Relaxed structures from a DFT study of the etch step *AlF2 + *F → AlF3(g) (the Al is an adatom, and takes F from the terrace) on RuAl(110) with 9.0 F per nm² on its terrace

They can include metastable forms and reference structures, such as a clean host or a free molecule. Learned potentials proposed many of the starting structures, and made any amorphous part.

A slab (Al33F11Ru32), relaxed in r2SCAN+rVV10 with the first 32 atoms held:
76
Lattice="11.9071 0 0 -5.9535 8.4196 0 0 0 22.5" pbc="T T F"
Al 1.488 0 6
Al 4.465 0 6
Al 7.442 0 6
Al 10.419 0 6
Ru 0 2.105 6
Ru 2.977 2.105 6
Ru 5.954 2.105 6
Ru 8.93 2.105 6
Al -1.488 4.21 6
Al 1.488 4.21 6
Al 4.465 4.21 6
Al 7.442 4.21 6
Ru -2.977 6.315 6
Ru 0 6.315 6
Ru 2.977 6.315 6
Ru 5.954 6.315 6
Ru 0 0 8.105
Ru 2.977 0 8.105
Ru 5.954 0 8.105
Ru 8.93 0 8.105
Al -1.488 2.105 8.105
Al 1.488 2.105 8.105
Al 4.465 2.105 8.105
Al 7.442 2.105 8.105
Ru -2.977 4.21 8.105
Ru 0 4.21 8.105
Ru 2.977 4.21 8.105
Ru 5.954 4.21 8.105
Al -4.465 6.315 8.105
Al -1.488 6.315 8.105
Al 1.488 6.315 8.105
Al 4.465 6.315 8.105
Al 1.489 4.278 10.005
Al 4.42 0.027 10.103
Al 10.465 0.028 10.102
Al 7.441 0.061 10.081
Al -1.507 4.225 10.132
Al 4.483 4.225 10.132
Al 7.442 4.217 10.098
Al -4.465 8.396 10.208
Ru 0.016 2.1 10.327
Ru 2.961 2.099 10.327
Ru 5.919 2.104 10.3
Ru 8.964 2.104 10.301
Ru -2.942 6.305 10.283
Ru 5.918 6.305 10.283
Ru -0.005 6.374 10.302
Ru 2.982 6.375 10.303
Ru 0.174 4.079 12.087
Ru 2.802 4.08 12.088
Ru 6.026 4.197 12.15
Ru 0.013 8.363 12.066
Ru 2.964 8.362 12.064
Ru 8.857 4.198 12.15
Al -4.466 6.516 12.245
Ru -2.793 8.355 12.231
Ru 5.769 8.355 12.231
Al 7.442 1.994 12.368
Al 1.489 1.764 12.479
Al -1.513 2.246 12.528
Al 4.488 2.246 12.527
Al 1.488 6.244 12.528
Al -1.359 6.044 12.559
Al 4.335 6.043 12.561
F 6.15 2.407 13.632
F 8.735 2.408 13.632
F 7.443 5.382 13.585
F 0.171 6.816 13.683
F 2.805 6.819 13.683
F 3.931 1.245 13.845
F 10.955 1.245 13.845
F -2.336 6.849 13.772
F 5.312 6.849 13.773
F 1.488 2.022 14.347
Al 1.493 3.786 14.251
F 1.49 4.464 15.743

A slab (Al33F11Ru32), relaxed in r2SCAN+rVV10 with the first 32 atoms held:
76
Lattice="11.9071 0 0 -5.9535 8.4196 0 0 0 22.5" pbc="T T F"
Al 1.488 0 6
Al 4.465 0 6
Al 7.442 0 6
Al 10.419 0 6
Ru 0 2.105 6
Ru 2.977 2.105 6
Ru 5.954 2.105 6
Ru 8.93 2.105 6
Al -1.488 4.21 6
Al 1.488 4.21 6
Al 4.465 4.21 6
Al 7.442 4.21 6
Ru -2.977 6.315 6
Ru 0 6.315 6
Ru 2.977 6.315 6
Ru 5.954 6.315 6
Ru 0 0 8.105
Ru 2.977 0 8.105
Ru 5.954 0 8.105
Ru 8.93 0 8.105
Al -1.488 2.105 8.105
Al 1.488 2.105 8.105
Al 4.465 2.105 8.105
Al 7.442 2.105 8.105
Ru -2.977 4.21 8.105
Ru 0 4.21 8.105
Ru 2.977 4.21 8.105
Ru 5.954 4.21 8.105
Al -4.465 6.315 8.105
Al -1.488 6.315 8.105
Al 1.488 6.315 8.105
Al 4.465 6.315 8.105
Al 4.386 0.026 10.104
Al 7.5 0.063 10.088
Al 1.53 4.198 10.067
Al 7.414 4.201 10.117
Al 4.496 8.411 10.136
Ru 2.975 2.098 10.241
Al -1.5 4.223 10.159
Al 4.448 4.216 10.21
Ru 2.924 6.343 10.244
Ru 5.952 6.302 10.216
Al -4.467 8.404 10.202
Ru -0.008 2.106 10.254
Ru 5.926 2.078 10.275
Ru 8.961 2.116 10.267
Ru -2.948 6.303 10.293
Ru 0.022 6.364 10.425
Ru 0.006 8.294 12.013
Ru 0.173 4.25 12.085
Al 1.538 1.874 12.242
Ru 8.803 4.228 12.164
Al 4.473 6.287 12.206
Al -4.507 6.547 12.226
Ru 2.977 8.417 12.151
Ru 11.755 0.03 12.278
Al 7.43 2.015 12.336
Ru 6.002 4.192 12.261
Ru 2.853 4.307 12.3
Ru -2.831 8.396 12.259
Al 4.451 2.236 12.376
Al -1.534 2.319 12.414
Al -1.461 6.093 12.632
Al 1.63 6.361 12.888
F 6.169 2.234 13.62
F 8.768 2.364 13.601
F 1.439 2.942 13.623
F 7.373 5.467 13.622
F 3.735 1.45 13.784
F -0.735 1.508 13.756
F 0.04 6.629 13.768
F -2.424 6.927 13.84
F 2.461 7.403 14.033
F 4.877 6.378 14.127
Al 4.243 4.723 14.264
F 4.326 4.163 15.797

A slab (Al33F11Ru32, net moment 1.2 μB), relaxed in r2SCAN+rVV10 with the first 32 atoms held:
76
Lattice="11.9071 0 0 -5.9535 8.4196 0 0 0 22.5" pbc="T T F"
Al 1.488 0 6
Al 4.465 0 6
Al 7.442 0 6
Al 10.419 0 6
Ru 0 2.105 6
Ru 2.977 2.105 6
Ru 5.954 2.105 6
Ru 8.93 2.105 6
Al -1.488 4.21 6
Al 1.488 4.21 6
Al 4.465 4.21 6
Al 7.442 4.21 6
Ru -2.977 6.315 6
Ru 0 6.315 6
Ru 2.977 6.315 6
Ru 5.954 6.315 6
Ru 0 0 8.105
Ru 2.977 0 8.105
Ru 5.954 0 8.105
Ru 8.93 0 8.105
Al -1.488 2.105 8.105
Al 1.488 2.105 8.105
Al 4.465 2.105 8.105
Al 7.442 2.105 8.105
Ru -2.977 4.21 8.105
Ru 0 4.21 8.105
Ru 2.977 4.21 8.105
Ru 5.954 4.21 8.105
Al -4.465 6.315 8.105
Al -1.488 6.315 8.105
Al 1.488 6.315 8.105
Al 4.465 6.315 8.105
Al 4.385 0.027 10.11
Al 7.458 0.059 10.056
Al 1.526 4.193 10.072
Al 7.412 4.201 10.124
Al 4.527 8.414 10.12
Ru 2.97 2.104 10.231
Al -1.498 4.205 10.156
Al 4.456 4.223 10.216
Ru 5.952 6.301 10.216
Al -4.462 8.403 10.206
Ru -0.01 2.107 10.26
Ru 5.935 2.074 10.301
Ru 8.957 2.093 10.293
Ru -2.938 6.297 10.295
Ru 2.917 6.367 10.275
Ru 0.019 6.348 10.418
Ru 0.019 8.314 12.031
Ru 0.156 4.269 12.101
Ru 2.96 8.39 12.091
Al 1.535 1.873 12.236
Ru 8.831 4.243 12.158
Al 4.503 6.264 12.221
Al -4.505 6.552 12.217
Ru 11.745 0.028 12.29
Al 4.408 2.283 12.313
Ru 6.017 4.18 12.292
Ru 2.835 4.334 12.306
Ru -2.825 8.396 12.268
Al 7.468 2.029 12.409
Al -1.525 2.307 12.442
Al -1.441 6.124 12.659
Al 1.623 6.362 12.984
F 8.87 2.412 13.628
F 1.52 2.923 13.63
F 7.384 5.477 13.616
F 6.337 2.419 13.721
F 3.903 1.432 13.757
F -0.662 1.522 13.766
F 0.04 6.597 13.846
F -2.429 6.943 13.856
F 4.876 6.373 14.134
F 2.473 7.447 14.059
Al 4.246 4.708 14.272
F 4.296 4.166 15.812

A slab (Al33F11Ru32), relaxed in r2SCAN+rVV10 with the first 32 atoms held:
76
Lattice="11.9071 0 0 -5.9535 8.4196 0 0 0 22.5" pbc="T T F"
Al 1.488 0 6
Al 4.465 0 6
Al 7.442 0 6
Al 10.419 0 6
Ru 0 2.105 6
Ru 2.977 2.105 6
Ru 5.954 2.105 6
Ru 8.93 2.105 6
Al -1.488 4.21 6
Al 1.488 4.21 6
Al 4.465 4.21 6
Al 7.442 4.21 6
Ru -2.977 6.315 6
Ru 0 6.315 6
Ru 2.977 6.315 6
Ru 5.954 6.315 6
Ru 0 0 8.105
Ru 2.977 0 8.105
Ru 5.954 0 8.105
Ru 8.93 0 8.105
Al -1.488 2.105 8.105
Al 1.488 2.105 8.105
Al 4.465 2.105 8.105
Al 7.442 2.105 8.105
Ru -2.977 4.21 8.105
Ru 0 4.21 8.105
Ru 2.977 4.21 8.105
Ru 5.954 4.21 8.105
Al -4.465 6.315 8.105
Al -1.488 6.315 8.105
Al 1.488 6.315 8.105
Al 4.465 6.315 8.105
Al 7.417 0.045 10.113
Al 4.432 4.238 10.139
Al 7.477 4.218 10.119
Al -1.48 4.252 10.138
Al 4.504 8.406 10.111
Al 1.501 0.001 10.172
Al 4.443 0.017 10.191
Ru -0.05 2.1 10.212
Ru 3.009 2.121 10.227
Al 1.471 4.199 10.178
Ru 0.028 6.335 10.249
Ru 5.938 2.136 10.289
Ru 8.966 2.103 10.292
Ru -2.995 6.32 10.252
Ru 2.956 6.33 10.268
Ru 5.955 6.298 10.272
Al 1.429 2.045 12.145
Ru 5.978 4.136 12.12
Ru 2.992 8.381 12.064
Ru 8.946 4.184 12.181
Al -1.477 6.436 12.208
Ru 0.091 8.398 12.185
Ru 5.894 8.393 12.175
Ru 2.942 0.011 12.273
Ru 0.023 4.12 12.3
Ru 2.998 4.108 12.258
Al 7.508 2.074 12.364
Al 4.452 6.185 12.376
Al 7.415 6.267 12.407
Al 4.482 2.032 12.464
Al 1.512 6.221 12.459
Al -1.443 2.083 12.577
F 6.129 2.098 13.615
F -1.539 5.349 13.585
F 5.794 6.454 13.605
F 3.138 6.714 13.587
F 8.844 2.2 13.66
F -3.602 6.932 13.78
F 0.601 6.962 13.796
F -0.696 1.192 13.911
F 3.592 1.449 13.876
Al 1.216 3.781 14.411
F 2.886 4.119 14.557
F 0.495 3.626 15.872

A slab (Al33F11Ru32, net moment 1.4 μB), relaxed in r2SCAN+rVV10 with the first 32 atoms held:
76
Lattice="11.9071 0 0 -5.9535 8.4196 0 0 0 22.5" pbc="T T F"
Al 1.488 0 6
Al 4.465 0 6
Al 7.442 0 6
Al 10.419 0 6
Ru 0 2.105 6
Ru 2.977 2.105 6
Ru 5.954 2.105 6
Ru 8.93 2.105 6
Al -1.488 4.21 6
Al 1.488 4.21 6
Al 4.465 4.21 6
Al 7.442 4.21 6
Ru -2.977 6.315 6
Ru 0 6.315 6
Ru 2.977 6.315 6
Ru 5.954 6.315 6
Ru 0 0 8.105
Ru 2.977 0 8.105
Ru 5.954 0 8.105
Ru 8.93 0 8.105
Al -1.488 2.105 8.105
Al 1.488 2.105 8.105
Al 4.465 2.105 8.105
Al 7.442 2.105 8.105
Ru -2.977 4.21 8.105
Ru 0 4.21 8.105
Ru 2.977 4.21 8.105
Ru 5.954 4.21 8.105
Al -4.465 6.315 8.105
Al -1.488 6.315 8.105
Al 1.488 6.315 8.105
Al 4.465 6.315 8.105
Al 7.443 0.067 10.043
Al 1.488 4.262 10.007
Al 4.397 0.023 10.09
Al 10.487 0.023 10.09
Al -1.501 4.217 10.14
Al 4.48 4.216 10.142
Al 7.44 4.209 10.097
Al -4.466 8.395 10.211
Ru 0.012 2.098 10.321
Ru 2.964 2.097 10.318
Ru 5.918 2.082 10.329
Ru 8.967 2.085 10.33
Ru -2.938 6.297 10.286
Ru 5.914 6.298 10.283
Ru 0.003 6.389 10.334
Ru 2.973 6.388 10.334
Ru 0.027 8.364 12.033
Ru 2.95 8.366 12.033
Ru 0.186 4.105 12.107
Ru 2.788 4.106 12.106
Ru 6.034 4.206 12.155
Ru 8.853 4.208 12.151
Al -4.468 6.538 12.235
Ru -2.782 8.363 12.233
Ru 5.757 8.365 12.235
Al 7.443 2.026 12.417
Al 1.49 1.77 12.461
Al -1.495 2.284 12.55
Al 4.469 2.287 12.54
Al -1.358 6.041 12.601
Al 4.337 6.038 12.596
Al 1.49 6.249 12.616
F 7.44 5.404 13.576
F 6.154 2.44 13.664
F 8.743 2.435 13.663
F 0.166 6.851 13.726
F 2.807 6.858 13.726
F 3.947 1.247 13.839
F 10.953 1.25 13.847
F -2.339 6.865 13.792
F 5.312 6.865 13.79
F 1.494 2.004 14.338
Al 1.498 3.768 14.276
F 1.493 4.42 15.779

A slab (Al32F8Ru32, net moment 1.3 μB), relaxed in r2SCAN+rVV10 with the first 32 atoms held:
72
Lattice="11.9071 0 0 -5.9535 8.4196 0 0 0 22.5" pbc="T T F"
Al 1.488 0 6
Al 4.465 0 6
Al 7.442 0 6
Al 10.419 0 6
Ru 0 2.105 6
Ru 2.977 2.105 6
Ru 5.954 2.105 6
Ru 8.93 2.105 6
Al -1.488 4.21 6
Al 1.488 4.21 6
Al 4.465 4.21 6
Al 7.442 4.21 6
Ru -2.977 6.315 6
Ru 0 6.315 6
Ru 2.977 6.315 6
Ru 5.954 6.315 6
Ru 0 0 8.105
Ru 2.977 0 8.105
Ru 5.954 0 8.105
Ru 8.93 0 8.105
Al -1.488 2.105 8.105
Al 1.488 2.105 8.105
Al 4.465 2.105 8.105
Al 7.442 2.105 8.105
Ru -2.977 4.21 8.105
Ru 0 4.21 8.105
Ru 2.977 4.21 8.105
Ru 5.954 4.21 8.105
Al -4.465 6.315 8.105
Al -1.488 6.315 8.105
Al 1.488 6.315 8.105
Al 4.465 6.315 8.105
Al 4.39 0.041 10.127
Al 7.407 0.02 10.057
Al 1.504 4.224 10.121
Al 4.473 4.229 10.143
Al 4.575 8.418 10.122
Al 1.482 0.012 10.212
Ru -0.007 2.126 10.208
Ru 2.977 2.125 10.222
Al -1.523 4.201 10.192
Al 7.452 4.217 10.158
Ru 8.938 2.031 10.348
Ru 5.953 2.11 10.258
Ru -2.947 6.305 10.265
Ru -0.01 6.336 10.282
Ru 5.941 6.304 10.262
Ru 2.979 6.364 10.307
Ru 8.92 0.043 12.051
Ru 0.01 8.155 12.081
Al 1.487 2.02 12.207
Ru 2.98 4.142 12.178
Ru 5.92 4.184 12.217
Ru 0.114 4.31 12.227
Al -4.502 6.479 12.218
Ru 11.798 0.041 12.302
Al 4.494 2.027 12.316
Al -1.378 2.324 12.341
Ru 8.815 4.119 12.26
Ru -2.893 8.394 12.276
Al 7.273 1.959 12.478
Al -1.592 6.129 12.494
Al 4.441 6.233 12.469
Al 1.599 6.267 12.476
F 3.104 2.136 13.581
F 7.424 5.369 13.588
F 5.773 2.272 13.664
F 2.919 6.307 13.734
F -1.022 1.456 13.811
F 8.349 2.518 13.764
F 5.375 6.924 13.806
F -2.335 6.928 13.878

A slab (Al33F11Ru32, net moment 2.8 μB), relaxed in r2SCAN+rVV10 with the first 32 atoms held:
76
Lattice="11.9071 0 0 -5.9535 8.4196 0 0 0 22.5" pbc="T T F"
Al 1.488 0 6
Al 4.465 0 6
Al 7.442 0 6
Al 10.419 0 6
Ru 0 2.105 6
Ru 2.977 2.105 6
Ru 5.954 2.105 6
Ru 8.93 2.105 6
Al -1.488 4.21 6
Al 1.488 4.21 6
Al 4.465 4.21 6
Al 7.442 4.21 6
Ru -2.977 6.315 6
Ru 0 6.315 6
Ru 2.977 6.315 6
Ru 5.954 6.315 6
Ru 0 0 8.105
Ru 2.977 0 8.105
Ru 5.954 0 8.105
Ru 8.93 0 8.105
Al -1.488 2.105 8.105
Al 1.488 2.105 8.105
Al 4.465 2.105 8.105
Al 7.442 2.105 8.105
Ru -2.977 4.21 8.105
Ru 0 4.21 8.105
Ru 2.977 4.21 8.105
Ru 5.954 4.21 8.105
Al -4.465 6.315 8.105
Al -1.488 6.315 8.105
Al 1.488 6.315 8.105
Al 4.465 6.315 8.105
Al 1.528 0.076 10.067
Al -1.432 4.183 10.052
Al 4.479 4.219 10.12
Al 7.385 4.171 10.087
Al -1.538 8.383 10.123
Al 1.577 8.38 10.094
Al 10.349 0.03 10.178
Al 1.459 4.205 10.168
Ru 2.967 6.279 10.222
Ru 5.967 2.017 10.332
Ru 0 2.073 10.298
Ru 2.998 2.135 10.328
Ru 8.901 2.142 10.322
Ru -0.02 6.34 10.318
Ru 6.026 6.41 10.252
Ru -3.044 6.279 10.417
Ru -2.902 4.372 12.023
Ru 2.882 0.019 12.137
Ru 6.07 0.095 12.066
Ru -0.115 4.219 12.147
Ru 6.069 8.22 12.11
Ru 3.011 4.177 12.226
Ru 5.937 4.284 12.184
Al 4.435 6.299 12.237
Ru 2.884 8.338 12.246
Al 10.415 1.908 12.4
Al 4.511 2.07 12.511
Al 1.377 2.206 12.473
Al 1.444 6.163 12.456
Al -1.453 6.53 12.5
Al 7.517 2.399 12.604
Al 7.326 6.034 13.179
F -0.185 2.421 13.636
F 9.152 2.516 13.637
F -0.153 6.058 13.698
F 7.048 1.163 13.762
F 2.2 1.375 13.777
F -2.848 6.236 13.828
F 2.343 6.888 13.798
F 6.661 7.296 14.141
F 4.631 2.193 14.337
F 3.261 4.372 14.435
Al 4.959 3.973 14.451
F 5.675 4.351 15.885

A slab (Al33F11Ru32, net moment 0.9 μB), relaxed in r2SCAN+rVV10 with the first 32 atoms held:
76
Lattice="11.9071 0 0 -5.9535 8.4196 0 0 0 22.5" pbc="T T F"
Al 1.488 0 6
Al 4.465 0 6
Al 7.442 0 6
Al 10.419 0 6
Ru 0 2.105 6
Ru 2.977 2.105 6
Ru 5.954 2.105 6
Ru 8.93 2.105 6
Al -1.488 4.21 6
Al 1.488 4.21 6
Al 4.465 4.21 6
Al 7.442 4.21 6
Ru -2.977 6.315 6
Ru 0 6.315 6
Ru 2.977 6.315 6
Ru 5.954 6.315 6
Ru 0 0 8.105
Ru 2.977 0 8.105
Ru 5.954 0 8.105
Ru 8.93 0 8.105
Al -1.488 2.105 8.105
Al 1.488 2.105 8.105
Al 4.465 2.105 8.105
Al 7.442 2.105 8.105
Ru -2.977 4.21 8.105
Ru 0 4.21 8.105
Ru 2.977 4.21 8.105
Ru 5.954 4.21 8.105
Al -4.465 6.315 8.105
Al -1.488 6.315 8.105
Al 1.488 6.315 8.105
Al 4.465 6.315 8.105
Al 1.468 0.04 10.083
Al 4.505 0.029 10.147
Al 10.416 0.042 10.132
Al -1.448 4.24 10.144
Al 1.475 4.236 10.142
Al 7.471 4.258 10.114
Al 7.435 0.029 10.195
Ru -0.002 2.116 10.211
Ru 2.996 2.095 10.214
Al 4.4 4.229 10.158
Ru -0.025 6.336 10.249
Ru 3.002 6.339 10.244
Ru 8.921 2.13 10.272
Ru -2.988 6.344 10.295
Ru 5.944 6.313 10.292
Ru 5.966 2.172 10.36
Ru 8.974 4.133 12.142
Ru 6.006 8.332 12.124
Ru -3.051 8.371 12.112
Ru 5.971 4.008 12.185
Ru 0.025 4.185 12.228
Al 1.488 6.406 12.206
Ru 3.109 8.344 12.213
Ru 5.91 0.007 12.255
Al -1.379 2.027 12.321
Al 1.467 2.031 12.273
Ru 2.953 4.087 12.291
Al 4.495 6.127 12.449
Al 7.442 6.121 12.435
Al -1.5 6.243 12.442
Al 4.297 1.966 12.462
Al 7.583 1.99 12.475
F 0.013 2.226 13.608
F 9.218 2.308 13.615
F 1.465 5.325 13.597
F -3.118 6.443 13.648
F 6.13 6.653 13.608
F -0.589 6.942 13.784
F 3.619 6.917 13.776
F 6.813 1.301 13.872
F 4.332 1.977 14.357
Al 4.211 3.737 14.498
F 5.888 4.122 14.468
F 3.418 4.236 15.84

A slab (Al33F11Ru32, net moment 1.3 μB), relaxed in r2SCAN+rVV10 with the first 32 atoms held:
76
Lattice="11.9071 0 0 -5.9535 8.4196 0 0 0 22.5" pbc="T T F"
Al 1.488 0 6
Al 4.465 0 6
Al 7.442 0 6
Al 10.419 0 6
Ru 0 2.105 6
Ru 2.977 2.105 6
Ru 5.954 2.105 6
Ru 8.93 2.105 6
Al -1.488 4.21 6
Al 1.488 4.21 6
Al 4.465 4.21 6
Al 7.442 4.21 6
Ru -2.977 6.315 6
Ru 0 6.315 6
Ru 2.977 6.315 6
Ru 5.954 6.315 6
Ru 0 0 8.105
Ru 2.977 0 8.105
Ru 5.954 0 8.105
Ru 8.93 0 8.105
Al -1.488 2.105 8.105
Al 1.488 2.105 8.105
Al 4.465 2.105 8.105
Al 7.442 2.105 8.105
Ru -2.977 4.21 8.105
Ru 0 4.21 8.105
Ru 2.977 4.21 8.105
Ru 5.954 4.21 8.105
Al -4.465 6.315 8.105
Al -1.488 6.315 8.105
Al 1.488 6.315 8.105
Al 4.465 6.315 8.105
Al 1.482 0.024 10.143
Al 4.381 0.039 10.089
Al 7.542 0.019 10.128
Al -1.437 4.226 10.061
Al 4.47 4.23 10.144
Al 7.407 4.236 10.123
Ru -0.009 2.091 10.228
Al 1.464 4.211 10.201
Ru 2.939 6.287 10.208
Ru 5.979 6.336 10.224
Al 4.445 8.403 10.2
Ru 2.984 2.137 10.274
Ru 5.969 2.077 10.33
Ru 8.926 2.144 10.306
Ru -2.96 6.303 10.327
Ru -0.015 6.389 10.329
Ru -0.035 8.387 12.004
Ru -2.863 4.163 12.085
Ru 5.955 4.215 12.171
Ru -0.117 4.25 12.244
Al 4.443 6.314 12.176
Ru -3.002 8.408 12.162
Al 10.462 1.814 12.267
Al 1.437 2.088 12.3
Ru 3.032 4.201 12.282
Ru -5.871 8.331 12.25
Ru 2.887 8.343 12.292
Al 1.477 6.161 12.409
Al 7.521 6.184 12.445
Al 4.464 2.123 12.461
Al 7.427 2.133 12.496
Al -1.474 6.307 12.71
F 5.94 2.4 13.643
F -1.366 2.861 13.665
F -3.018 6.635 13.723
F 6.265 6.598 13.679
F 3.615 1.33 13.777
F 8.322 1.431 13.829
F 2.205 6.914 13.828
F -0.48 7.235 13.833
F 1.179 2.164 14.16
Al 1.217 3.942 14.414
F 2.929 4.134 14.498
F 0.431 4.378 15.783
